Relaxed structures from a DFT study of Tc on Ga's site in GaN (P63mc)

They can include metastable forms and reference structures, such as a clean host or a free molecule. Learned potentials proposed many of the starting structures, and made any amorphous part.

A periodic cell (Ga77N78Tc), relaxed in HSE06:
156
Lattice="11.1438 -2.7574 5.1846 -1.592 -8.2721 10.3692 6.3679 -5.5148 -10.3692" pbc="T T T"
N 7.961 -6.439 -8.413
Ga 6.367 -7.351 -7.777
N 6.366 -7.351 -5.824
N 9.547 -7.355 -5.823
N 12.717 -7.356 -5.826
N 4.774 -4.597 -5.823
Ga 6.373 -9.188 -5.19
Ga 4.775 -6.433 -5.186
Ga 7.958 -6.432 -5.187
Ga 11.133 -6.434 -5.184
N 6.378 -9.185 -3.239
N 9.553 -9.191 -3.23
N 12.735 -9.191 -3.231
N 15.916 -9.196 -3.228
N 4.776 -6.436 -3.231
N 7.962 -6.432 -3.232
N 11.142 -6.434 -3.23
N 3.184 -3.681 -3.232
N 6.368 -3.677 -3.234
Ga 4.777 -10.08 -2.608
Ga 7.961 -10.11 -2.592
Ga 11.144 -10.111 -2.593
Ga 14.325 -10.111 -2.591
Ga 9.551 -7.352 -2.592
Ga 12.733 -7.354 -2.59
Ga 6.372 -7.348 -2.595
Ga 15.924 -7.35 -2.6
Ga 4.778 -4.597 -2.595
Ga 7.96 -4.594 -2.596
N 6.443 -12.91 -0.662
N 4.776 -10.027 -0.661
N 7.962 -10.111 -0.636
N 11.145 -10.11 -0.638
N 14.326 -10.109 -0.639
N 9.553 -7.352 -0.638
N 12.735 -7.353 -0.637
N 3.177 -7.335 -0.64
N 6.376 -7.338 -0.641
N 4.781 -4.597 -0.64
N 7.962 -4.592 -0.642
N 11.145 -4.597 -0.642
N 3.196 -1.852 -0.642
Tc 4.776 -11.951 -0.118
Ga 7.992 -11.95 0.009
Ga 11.154 -11.948 0.001
Ga 14.327 -11.946 -0.005
Ga 6.384 -9.166 0.009
Ga 9.555 -9.19 0.001
Ga 12.735 -9.19 0
Ga 4.778 -6.432 -0.001
Ga 7.965 -6.427 -0.001
Ga 11.144 -6.434 0.001
Ga 14.329 -6.436 -0.002
Ga 3.189 -3.685 -0.001
Ga 6.37 -3.677 -0.002
Ga 9.554 -3.679 -0.006
Ga 1.609 -0.945 0.008
N 14.319 -11.942 1.946
N 9.55 -3.687 1.945
N 9.548 -14.706 1.952
N 4.775 -11.949 1.965
N 7.965 -11.948 1.958
N 11.144 -11.948 1.956
N 3.181 -9.187 1.957
N 6.371 -9.189 1.958
N 9.552 -9.191 1.955
N 12.732 -9.189 1.954
N 1.59 -6.433 1.957
N 4.776 -6.434 1.953
N 7.959 -6.436 1.953
N 11.142 -6.434 1.955
N 3.185 -3.678 1.953
N 6.368 -3.677 1.953
Ga 6.363 -12.865 2.585
Ga 9.553 -12.869 2.595
Ga 12.736 -12.867 2.594
Ga 4.776 -10.117 2.585
Ga 7.96 -10.111 2.595
Ga 11.143 -10.11 2.593
Ga 14.324 -10.105 2.591
Ga 3.184 -7.351 2.593
Ga 6.367 -7.353 2.595
Ga 9.551 -7.354 2.593
Ga 12.735 -7.351 2.592
Ga 1.592 -4.594 2.59
Ga 4.776 -4.596 2.591
Ga 7.957 -4.6 2.591
Ga 11.143 -4.596 2.593
Ga 3.184 -1.84 2.594
Ga 6.362 -1.838 2.589
N 14.252 -15.666 4.522
N 6.37 -12.868 4.547
N 9.552 -12.868 4.549
N 12.735 -12.867 4.549
N 1.594 -10.112 4.546
N 4.776 -10.109 4.547
N 7.96 -10.11 4.549
N 11.142 -10.109 4.548
N 3.185 -7.353 4.545
N 6.365 -7.357 4.548
N 9.551 -7.354 4.548
N 12.733 -7.348 4.547
N 1.594 -4.594 4.543
N 4.773 -4.597 4.545
N 7.948 -4.61 4.545
N 11.143 -4.593 4.549
Ga 12.703 -14.706 5.193
Ga 4.775 -11.95 5.178
Ga 7.958 -11.948 5.185
Ga 11.142 -11.946 5.187
Ga 14.313 -11.922 5.193
Ga 3.185 -9.192 5.182
Ga 6.366 -9.195 5.185
Ga 9.55 -9.192 5.187
Ga 12.729 -9.183 5.186
Ga 1.597 -6.431 5.179
Ga 4.776 -6.435 5.184
Ga 7.956 -6.443 5.187
Ga 11.141 -6.433 5.186
Ga 3.183 -3.677 5.185
Ga 6.363 -3.679 5.184
Ga 9.534 -3.701 5.193
N 12.729 -14.706 7.142
N 7.961 -11.946 7.14
N 11.144 -11.947 7.141
N 3.184 -9.191 7.138
N 6.369 -9.193 7.141
N 9.552 -9.191 7.142
N 1.604 -6.43 7.13
N 4.779 -6.433 7.137
N 7.961 -6.436 7.141
N 11.142 -6.434 7.141
Ga 9.552 -12.868 7.774
Ga 12.736 -12.868 7.777
Ga 1.595 -10.116 7.773
Ga 4.776 -10.112 7.773
Ga 7.962 -10.109 7.781
Ga 11.142 -10.109 7.781
Ga 0.027 -7.368 7.76
Ga 3.191 -7.353 7.774
Ga 6.369 -7.354 7.775
Ga 9.553 -7.354 7.781
N 4.778 -10.112 9.727
N 7.965 -10.108 9.739
N 11.143 -10.109 9.74
N 3.204 -7.355 9.728
N 6.373 -7.352 9.727
N 9.554 -7.355 9.74
Ga 11.145 -11.954 10.364
Ga 3.188 -9.194 10.367
Ga 6.365 -9.189 10.363
Ga 9.553 -9.191 10.385
N 11.145 -11.961 12.315
N 6.357 -9.187 12.314
N 9.552 -9.191 12.364
Ga 7.933 -10.125 12.945

A periodic cell (Ga77N78Tc, charge +1, net moment 1 μB), relaxed in HSE06:
156
Lattice="11.1438 -2.7574 5.1846 -1.592 -8.2721 10.3692 6.3679 -5.5148 -10.3692" pbc="T T T"
N 7.96 -6.433 -8.405
Ga 6.363 -7.356 -7.784
N 6.362 -7.357 -5.826
N 9.56 -7.358 -5.825
N 12.738 -7.355 -5.824
N 4.769 -4.597 -5.821
Ga 6.366 -9.197 -5.189
Ga 7.961 -6.46 -5.224
Ga 4.771 -6.437 -5.188
Ga 11.15 -6.438 -5.187
N 6.369 -9.191 -3.233
N 9.554 -9.197 -3.233
N 12.736 -9.195 -3.232
N 15.918 -9.192 -3.231
N 4.777 -6.434 -3.231
N 7.978 -6.448 -3.242
N 11.148 -6.438 -3.229
N 3.171 -3.671 -3.231
N 6.324 -3.654 -3.22
Tc 7.927 -4.568 -2.698
Ga 4.773 -10.114 -2.59
Ga 7.96 -10.112 -2.589
Ga 11.149 -10.117 -2.592
Ga 14.328 -10.112 -2.593
Ga 6.344 -7.375 -2.581
Ga 9.585 -7.381 -2.575
Ga 12.744 -7.361 -2.592
Ga 15.916 -7.356 -2.599
Ga 4.716 -4.615 -2.573
N 7.956 -4.593 -0.685
N 6.368 -12.866 -0.632
N 4.777 -10.111 -0.636
N 7.96 -10.109 -0.636
N 11.144 -10.11 -0.639
N 14.327 -10.111 -0.638
N 3.184 -7.353 -0.639
N 6.364 -7.354 -0.641
N 9.553 -7.353 -0.634
N 12.733 -7.353 -0.638
N 4.768 -4.596 -0.634
N 11.145 -4.596 -0.632
N 3.182 -1.837 -0.633
Ga 4.775 -11.949 0.003
Ga 7.958 -11.948 0.004
Ga 11.145 -11.947 0
Ga 14.328 -11.949 -0.001
Ga 3.185 -9.191 -0.001
Ga 6.367 -9.196 0.002
Ga 9.554 -9.196 0.004
Ga 12.735 -9.192 0
Ga 4.77 -6.437 0.007
Ga 7.954 -6.444 -0.005
Ga 11.145 -6.436 0.008
Ga 14.318 -6.431 -0.002
Ga 3.173 -3.673 0.006
Ga 6.349 -3.665 0.002
Ga 1.588 -0.917 0.003
N 7.958 -6.43 1.944
N 6.371 -3.678 1.945
N 9.548 -3.677 1.946
N 9.553 -14.707 1.955
N 14.329 -11.95 1.953
N 4.776 -11.948 1.964
N 7.96 -11.949 1.964
N 11.146 -11.948 1.953
N 3.185 -9.189 1.954
N 6.368 -9.188 1.954
N 9.553 -9.19 1.955
N 12.736 -9.19 1.954
N 1.592 -6.434 1.953
N 4.776 -6.434 1.955
N 11.14 -6.431 1.956
N 3.184 -3.678 1.956
Ga 6.368 -12.867 2.591
Ga 9.559 -12.869 2.586
Ga 12.737 -12.868 2.592
Ga 4.776 -10.103 2.586
Ga 7.961 -10.105 2.586
Ga 11.144 -10.111 2.592
Ga 14.32 -10.117 2.593
Ga 3.183 -7.351 2.593
Ga 9.549 -7.351 2.59
Ga 12.723 -7.355 2.595
Ga 6.368 -7.35 2.591
Ga 1.591 -4.596 2.592
Ga 4.776 -4.597 2.591
Ga 7.96 -4.595 2.593
Ga 11.141 -4.593 2.593
Ga 3.188 -1.841 2.587
Ga 6.371 -1.838 2.592
N 14.329 -15.626 4.547
N 9.562 -12.872 4.543
N 12.739 -12.869 4.546
N 1.591 -10.109 4.547
N 4.774 -10.102 4.548
N 7.961 -10.103 4.544
N 11.145 -10.111 4.546
N 6.369 -7.352 4.545
N 9.551 -7.351 4.543
N 12.733 -7.353 4.547
N 3.183 -7.35 4.547
N 1.592 -4.595 4.546
N 4.779 -4.597 4.544
N 7.96 -4.596 4.543
N 11.143 -4.594 4.547
N 6.367 -12.866 4.579
Ga 4.754 -11.936 5.138
Ga 7.985 -11.937 5.143
Ga 12.737 -14.707 5.182
Ga 11.153 -11.948 5.181
Ga 3.177 -9.183 5.182
Ga 6.37 -9.186 5.18
Ga 9.558 -9.186 5.178
Ga 12.735 -9.191 5.185
Ga 1.591 -6.432 5.185
Ga 4.776 -6.434 5.182
Ga 7.96 -6.433 5.183
Ga 11.142 -6.433 5.182
Ga 3.187 -3.684 5.18
Ga 6.37 -3.678 5.183
Ga 9.551 -3.677 5.183
N 12.736 -14.706 7.138
N 7.989 -11.957 7.127
N 11.15 -11.948 7.137
N 3.172 -9.183 7.139
N 6.369 -9.195 7.138
N 9.555 -9.194 7.134
N 1.587 -6.43 7.139
N 4.775 -6.438 7.137
N 7.961 -6.436 7.137
N 11.144 -6.436 7.137
Ga 9.597 -12.885 7.796
Ga 12.744 -12.868 7.776
Ga 1.582 -10.105 7.784
Ga 7.97 -10.078 7.788
Ga 11.149 -10.109 7.778
Ga 4.761 -10.05 7.795
Ga -0.002 -7.351 7.782
Ga 3.177 -7.341 7.78
Ga 6.37 -7.345 7.777
Ga 9.554 -7.35 7.776
N 4.773 -10.102 9.735
N 7.96 -10.107 9.728
N 11.143 -10.11 9.731
N 6.368 -7.353 9.729
N 9.551 -7.354 9.729
N 3.182 -7.35 9.733
Ga 7.967 -11.938 10.366
Ga 11.146 -11.944 10.375
Ga 3.176 -9.184 10.374
Ga 6.369 -9.185 10.376
Ga 9.557 -9.189 10.372
N 11.14 -11.946 12.327
N 6.369 -9.192 12.324
N 9.551 -9.192 12.324
Ga 7.96 -10.11 12.963

A periodic cell (Ga77N78Tc, charge +2, net moment 2 μB), relaxed in HSE06:
156
Lattice="11.1438 -2.7574 5.1846 -1.592 -8.2721 10.3692 6.3679 -5.5148 -10.3692" pbc="T T T"
N 7.959 -6.437 -8.416
Ga 6.368 -7.363 -7.765
N 6.369 -7.351 -5.821
N 9.552 -7.352 -5.824
N 12.739 -7.355 -5.827
N 4.782 -4.592 -5.836
Ga 6.374 -9.19 -5.193
Ga 4.777 -6.437 -5.184
Ga 7.961 -6.436 -5.183
Ga 11.136 -6.433 -5.182
N 6.371 -9.189 -3.227
N 9.552 -9.19 -3.231
N 12.736 -9.19 -3.231
N 15.92 -9.195 -3.231
N 4.776 -6.432 -3.234
N 7.96 -6.432 -3.234
N 11.144 -6.433 -3.232
N 3.185 -3.678 -3.233
N 6.368 -3.677 -3.235
Ga 4.776 -10.094 -2.665
Ga 7.969 -10.105 -2.6
Ga 11.143 -10.111 -2.594
Ga 14.315 -10.119 -2.587
Ga 9.551 -7.351 -2.595
Ga 12.721 -7.358 -2.586
Ga 15.873 -7.379 -2.58
Ga 6.369 -7.343 -2.6
Ga 4.777 -4.594 -2.594
Ga 7.959 -4.594 -2.594
N 6.342 -12.852 -0.627
N 4.775 -10.141 -0.627
N 7.962 -10.109 -0.64
N 11.145 -10.111 -0.64
N 14.329 -10.108 -0.637
N 3.189 -7.354 -0.642
N 6.364 -7.355 -0.643
N 9.551 -7.351 -0.641
N 12.737 -7.353 -0.638
N 4.778 -4.596 -0.641
N 7.957 -4.596 -0.64
N 11.144 -4.597 -0.637
N 3.186 -1.834 -0.643
Tc 4.776 -11.95 -0.046
Ga 8.02 -11.918 0.02
Ga 11.15 -11.945 -0.003
Ga 14.323 -11.945 -0.01
Ga 6.424 -9.154 0.02
Ga 9.568 -9.181 0
Ga 12.736 -9.19 0
Ga 4.777 -6.427 0.003
Ga 7.966 -6.428 -0.002
Ga 11.144 -6.435 -0.001
Ga 14.325 -6.434 0.001
Ga 3.188 -3.685 -0.001
Ga 6.367 -3.677 -0.002
Ga 9.55 -3.683 -0.011
Ga 1.597 -0.986 0.019
N 4.776 -11.949 1.875
N 9.55 -14.705 1.954
N 7.962 -11.946 1.954
N 11.142 -11.947 1.952
N 14.324 -11.946 1.958
N 3.18 -9.19 1.954
N 6.372 -9.19 1.953
N 9.551 -9.192 1.952
N 12.735 -9.191 1.954
N 1.591 -6.434 1.954
N 4.776 -6.435 1.953
N 7.96 -6.435 1.952
N 11.143 -6.435 1.953
N 3.184 -3.677 1.951
N 6.367 -3.677 1.953
N 9.551 -3.681 1.957
Ga 6.414 -12.894 2.605
Ga 9.564 -12.872 2.598
Ga 12.729 -12.863 2.585
Ga 4.776 -10.057 2.605
Ga 7.97 -10.104 2.606
Ga 11.144 -10.107 2.592
Ga 14.326 -10.1 2.585
Ga 9.553 -7.353 2.592
Ga 12.736 -7.353 2.589
Ga 3.182 -7.338 2.598
Ga 6.37 -7.339 2.598
Ga 1.593 -4.596 2.592
Ga 4.775 -4.595 2.592
Ga 7.953 -4.6 2.586
Ga 11.144 -4.605 2.585
Ga 3.194 -1.849 2.597
Ga 6.362 -1.844 2.586
N 6.363 -12.864 4.534
N 9.55 -12.868 4.546
N 12.732 -12.865 4.545
N 1.594 -10.111 4.549
N 4.777 -10.116 4.534
N 7.96 -10.11 4.549
N 11.144 -10.107 4.546
N 3.187 -7.354 4.547
N 6.367 -7.353 4.546
N 9.551 -7.352 4.546
N 12.739 -7.352 4.544
N 1.595 -4.595 4.547
N 4.778 -4.595 4.545
N 7.959 -4.591 4.543
N 11.144 -4.597 4.545
N 14.352 -15.609 4.558
Ga 12.675 -14.676 5.205
Ga 4.776 -11.948 5.189
Ga 7.96 -11.945 5.189
Ga 11.127 -11.937 5.189
Ga 14.272 -11.911 5.205
Ga 3.182 -9.19 5.185
Ga 6.371 -9.19 5.188
Ga 9.552 -9.189 5.189
Ga 12.731 -9.185 5.185
Ga 11.144 -6.452 5.186
Ga 1.598 -6.431 5.175
Ga 4.777 -6.432 5.186
Ga 7.958 -6.442 5.187
Ga 3.187 -3.677 5.184
Ga 6.362 -3.68 5.189
Ga 9.547 -3.743 5.205
N 12.732 -14.703 7.138
N 7.958 -11.949 7.138
N 11.144 -11.949 7.14
N 3.186 -9.193 7.136
N 6.366 -9.193 7.138
N 9.551 -9.192 7.144
N 1.596 -6.432 7.142
N 4.776 -6.433 7.139
N 7.96 -6.434 7.139
N 11.143 -6.433 7.139
Ga 0.014 -7.361 7.703
Ga 9.549 -12.868 7.776
Ga 12.726 -12.862 7.789
Ga 1.6 -10.117 7.769
Ga 4.777 -10.112 7.776
Ga 7.958 -10.111 7.775
Ga 11.143 -10.109 7.777
Ga 3.193 -7.357 7.769
Ga 6.367 -7.354 7.773
Ga 9.551 -7.354 7.777
N 4.773 -10.11 9.73
N 7.957 -10.112 9.737
N 11.146 -10.111 9.738
N 3.18 -7.356 9.727
N 6.366 -7.353 9.731
N 9.552 -7.35 9.738
Ga 9.551 -9.192 10.345
Ga 11.142 -11.954 10.361
Ga 3.189 -9.194 10.371
Ga 6.362 -9.19 10.358
N 11.144 -11.953 12.327
N 6.364 -9.189 12.326
N 9.552 -9.192 12.333
Ga 7.945 -10.118 12.888

A periodic cell (Ga77N78Tc, charge +1, net moment 1 μB), relaxed in HSE06:
156
Lattice="11.1438 -2.7574 5.1846 -1.592 -8.2721 10.3692 6.3679 -5.5148 -10.3692" pbc="T T T"
N 7.962 -6.441 -8.415
Ga 6.367 -7.358 -7.774
N 6.367 -7.351 -5.826
N 9.549 -7.353 -5.823
N 12.726 -7.353 -5.826
N 4.78 -4.593 -5.834
Ga 6.373 -9.189 -5.192
Ga 4.776 -6.433 -5.188
Ga 7.958 -6.433 -5.188
Ga 11.133 -6.432 -5.182
N 6.374 -9.187 -3.236
N 9.553 -9.19 -3.231
N 12.735 -9.19 -3.232
N 15.918 -9.195 -3.235
N 4.775 -6.434 -3.235
N 7.96 -6.431 -3.235
N 11.143 -6.433 -3.231
N 3.186 -3.68 -3.234
N 6.368 -3.677 -3.235
Ga 4.775 -10.084 -2.629
Ga 7.965 -10.106 -2.596
Ga 11.144 -10.11 -2.594
Ga 14.321 -10.113 -2.591
Ga 9.551 -7.351 -2.595
Ga 12.729 -7.355 -2.587
Ga 15.911 -7.363 -2.597
Ga 6.37 -7.347 -2.6
Ga 4.778 -4.597 -2.596
Ga 7.959 -4.595 -2.596
N 4.764 -10.104 -0.652
N 6.415 -12.882 -0.632
N 7.96 -10.107 -0.639
N 11.144 -10.11 -0.639
N 14.328 -10.107 -0.64
N 6.366 -7.355 -0.645
N 9.551 -7.351 -0.641
N 12.736 -7.352 -0.637
N 3.183 -7.349 -0.642
N 4.78 -4.599 -0.642
N 7.958 -4.597 -0.641
N 11.144 -4.596 -0.639
N 3.194 -1.845 -0.644
Tc 4.794 -11.999 -0.11
Ga 8.02 -11.926 0.02
Ga 11.156 -11.945 0
Ga 14.326 -11.945 -0.008
Ga 6.388 -9.173 0.01
Ga 9.56 -9.183 0
Ga 12.735 -9.19 0
Ga 4.776 -6.433 -0.001
Ga 7.961 -6.433 -0.003
Ga 11.144 -6.434 -0.001
Ga 14.328 -6.435 -0.003
Ga 3.19 -3.687 -0.001
Ga 6.368 -3.678 -0.003
Ga 9.551 -3.682 -0.009
Ga 1.608 -0.976 0.015
N 4.778 -11.95 1.904
N 14.321 -11.943 1.949
N 9.549 -14.705 1.953
N 7.966 -11.946 1.959
N 11.143 -11.947 1.954
N 3.182 -9.191 1.957
N 6.37 -9.191 1.952
N 9.551 -9.19 1.953
N 12.733 -9.19 1.953
N 1.591 -6.435 1.955
N 4.776 -6.435 1.952
N 7.958 -6.436 1.951
N 11.143 -6.433 1.954
N 3.185 -3.678 1.951
N 6.367 -3.676 1.952
N 9.549 -3.683 1.951
Ga 6.384 -12.879 2.592
Ga 9.559 -12.87 2.599
Ga 12.732 -12.863 2.591
Ga 4.779 -10.101 2.584
Ga 7.964 -10.105 2.6
Ga 11.143 -10.107 2.592
Ga 14.325 -10.103 2.587
Ga 9.551 -7.353 2.591
Ga 12.736 -7.352 2.589
Ga 3.184 -7.348 2.594
Ga 6.367 -7.349 2.593
Ga 1.593 -4.596 2.59
Ga 4.776 -4.597 2.591
Ga 7.953 -4.601 2.585
Ga 11.143 -4.6 2.587
Ga 3.19 -1.845 2.596
Ga 6.361 -1.84 2.588
N 14.288 -15.62 4.537
N 6.365 -12.865 4.536
N 9.55 -12.867 4.549
N 12.731 -12.862 4.548
N 1.593 -10.11 4.549
N 4.777 -10.113 4.536
N 7.96 -10.108 4.548
N 11.142 -10.106 4.547
N 3.186 -7.353 4.546
N 6.367 -7.354 4.545
N 9.551 -7.351 4.546
N 12.736 -7.349 4.545
N 1.594 -4.595 4.544
N 4.776 -4.595 4.544
N 7.954 -4.596 4.542
N 11.143 -4.59 4.545
Ga 12.683 -14.684 5.205
Ga 4.775 -11.947 5.183
Ga 7.958 -11.945 5.185
Ga 11.135 -11.939 5.189
Ga 14.301 -11.925 5.2
Ga 3.186 -9.192 5.181
Ga 6.367 -9.192 5.184
Ga 9.551 -9.189 5.188
Ga 12.732 -9.186 5.185
Ga 1.599 -6.431 5.177
Ga 4.777 -6.433 5.183
Ga 7.957 -6.44 5.185
Ga 11.142 -6.442 5.185
Ga 3.185 -3.677 5.184
Ga 6.361 -3.677 5.186
Ga 9.538 -3.715 5.195
N 12.732 -14.704 7.145
N 7.958 -11.948 7.138
N 11.143 -11.947 7.142
N 3.186 -9.192 7.136
N 6.368 -9.192 7.138
N 9.552 -9.191 7.143
N 1.6 -6.431 7.138
N 4.779 -6.432 7.137
N 7.961 -6.434 7.138
N 11.143 -6.434 7.138
Ga 0.024 -7.365 7.728
Ga 9.55 -12.867 7.775
Ga 12.732 -12.864 7.784
Ga 1.601 -10.118 7.769
Ga 4.778 -10.112 7.773
Ga 7.96 -10.11 7.777
Ga 11.143 -10.108 7.78
Ga 3.195 -7.355 7.771
Ga 6.369 -7.353 7.772
Ga 9.551 -7.354 7.778
N 4.777 -10.112 9.728
N 7.961 -10.11 9.738
N 11.145 -10.109 9.741
N 3.196 -7.356 9.728
N 6.371 -7.352 9.727
N 9.553 -7.353 9.738
Ga 11.144 -11.954 10.362
Ga 3.191 -9.194 10.37
Ga 6.364 -9.189 10.36
Ga 9.552 -9.191 10.366
N 11.146 -11.955 12.324
N 6.358 -9.186 12.319
N 9.553 -9.194 12.355
Ga 7.934 -10.122 12.914

A periodic cell (Ga77N78Tc), relaxed in HSE06:
156
Lattice="11.1438 -2.7574 5.1846 -1.592 -8.2721 10.3692 6.3679 -5.5148 -10.3692" pbc="T T T"
N 7.96 -6.43 -8.407
Ga 6.364 -7.352 -7.783
N 6.358 -7.358 -5.831
N 9.561 -7.359 -5.831
N 12.737 -7.353 -5.823
N 4.764 -4.599 -5.832
Ga 6.364 -9.194 -5.186
Ga 7.96 -6.463 -5.201
Ga 4.774 -6.434 -5.185
Ga 11.145 -6.434 -5.185
N 7.959 -6.517 -3.254
N 6.292 -3.634 -3.254
N 6.359 -9.207 -3.232
N 9.558 -9.209 -3.233
N 12.736 -9.192 -3.232
N 15.917 -9.192 -3.235
N 4.773 -6.433 -3.229
N 11.143 -6.434 -3.229
N 3.163 -3.673 -3.233
Tc 7.959 -4.593 -2.71
Ga 4.769 -10.119 -2.59
Ga 7.958 -10.112 -2.592
Ga 11.149 -10.118 -2.593
Ga 14.327 -10.11 -2.593
Ga 6.351 -7.378 -2.584
Ga 9.566 -7.38 -2.585
Ga 12.737 -7.355 -2.594
Ga 15.915 -7.356 -2.598
Ga 4.743 -4.594 -2.584
N 6.368 -12.867 -0.635
N 4.776 -10.113 -0.636
N 7.96 -10.111 -0.637
N 11.145 -10.112 -0.639
N 14.326 -10.111 -0.638
N 3.183 -7.352 -0.639
N 6.363 -7.356 -0.636
N 9.553 -7.357 -0.636
N 12.732 -7.354 -0.64
N 4.77 -4.595 -0.635
N 7.959 -4.595 -0.627
N 11.149 -4.596 -0.635
N 3.181 -1.837 -0.636
Ga 4.776 -11.95 0.005
Ga 7.957 -11.948 0.005
Ga 11.144 -11.949 -0.002
Ga 14.327 -11.949 -0.001
Ga 3.185 -9.19 -0.002
Ga 6.368 -9.192 0
Ga 9.553 -9.193 0.001
Ga 12.735 -9.192 -0.001
Ga 4.775 -6.433 0.001
Ga 7.958 -6.428 -0.008
Ga 11.141 -6.433 0.001
Ga 14.32 -6.434 -0.002
Ga 3.181 -3.676 0.001
Ga 6.372 -3.679 -0.007
Ga 9.546 -3.68 -0.006
Ga 1.591 -0.916 0.004
N 9.552 -14.706 1.952
N 4.778 -11.95 1.963
N 7.957 -11.949 1.963
N 11.145 -11.948 1.952
N 14.326 -11.95 1.954
N 3.188 -9.189 1.952
N 6.369 -9.19 1.952
N 9.553 -9.192 1.953
N 12.733 -9.191 1.953
N 1.594 -6.431 1.953
N 4.776 -6.434 1.955
N 7.957 -6.436 1.954
N 11.137 -6.432 1.955
N 3.183 -3.677 1.953
N 6.365 -3.675 1.954
N 9.551 -3.676 1.956
Ga 6.368 -12.867 2.608
Ga 9.556 -12.87 2.587
Ga 12.735 -12.869 2.591
Ga 4.778 -10.105 2.588
Ga 7.961 -10.105 2.588
Ga 11.143 -10.111 2.591
Ga 14.324 -10.111 2.591
Ga 3.185 -7.351 2.591
Ga 6.368 -7.352 2.591
Ga 9.547 -7.352 2.59
Ga 12.724 -7.353 2.592
Ga 1.592 -4.594 2.591
Ga 4.777 -4.595 2.59
Ga 7.958 -4.596 2.586
Ga 11.141 -4.594 2.592
Ga 3.188 -1.84 2.588
Ga 6.367 -1.84 2.591
N 14.329 -15.624 4.549
N 9.564 -12.872 4.538
N 12.739 -12.868 4.544
N 1.593 -10.109 4.547
N 4.774 -10.098 4.539
N 7.962 -10.098 4.538
N 11.144 -10.11 4.546
N 6.368 -7.353 4.547
N 12.734 -7.353 4.546
N 3.182 -7.349 4.546
N 9.552 -7.349 4.545
N 1.591 -4.594 4.546
N 4.778 -4.598 4.545
N 7.959 -4.596 4.543
N 11.145 -4.593 4.548
N 6.368 -12.866 4.588
Ga 12.736 -14.706 5.182
Ga 4.749 -11.933 5.168
Ga 7.987 -11.933 5.168
Ga 11.15 -11.948 5.182
Ga 3.181 -9.185 5.184
Ga 6.368 -9.191 5.185
Ga 9.555 -9.185 5.182
Ga 12.736 -9.19 5.184
Ga 1.59 -6.432 5.184
Ga 4.777 -6.435 5.184
Ga 7.959 -6.433 5.182
Ga 11.143 -6.432 5.182
Ga 3.187 -3.682 5.182
Ga 6.369 -3.677 5.182
Ga 9.55 -3.677 5.18
N 12.735 -14.705 7.136
N 8.035 -11.907 7.115
N 11.162 -11.945 7.136
N 3.17 -9.177 7.138
N 6.368 -9.194 7.141
N 9.563 -9.177 7.136
N 1.586 -6.432 7.139
N 4.777 -6.439 7.139
N 7.96 -6.433 7.138
N 11.146 -6.43 7.136
Ga 9.584 -12.867 7.785
Ga 12.746 -12.867 7.777
Ga 1.586 -10.107 7.778
Ga 4.759 -10.084 7.785
Ga 7.977 -10.085 7.785
Ga 11.148 -10.107 7.776
Ga -0.003 -7.352 7.779
Ga 6.369 -7.354 7.777
Ga 3.178 -7.344 7.779
Ga 9.556 -7.344 7.776
N 4.773 -10.105 9.734
N 7.961 -10.106 9.734
N 11.144 -10.109 9.731
N 3.181 -7.35 9.734
N 6.368 -7.354 9.731
N 9.55 -7.354 9.73
Ga 11.145 -11.947 10.372
Ga 3.182 -9.19 10.369
Ga 6.368 -9.192 10.371
Ga 9.552 -9.192 10.372
N 11.14 -11.946 12.325
N 6.367 -9.192 12.325
N 9.549 -9.195 12.325
Ga 7.958 -10.113 12.962
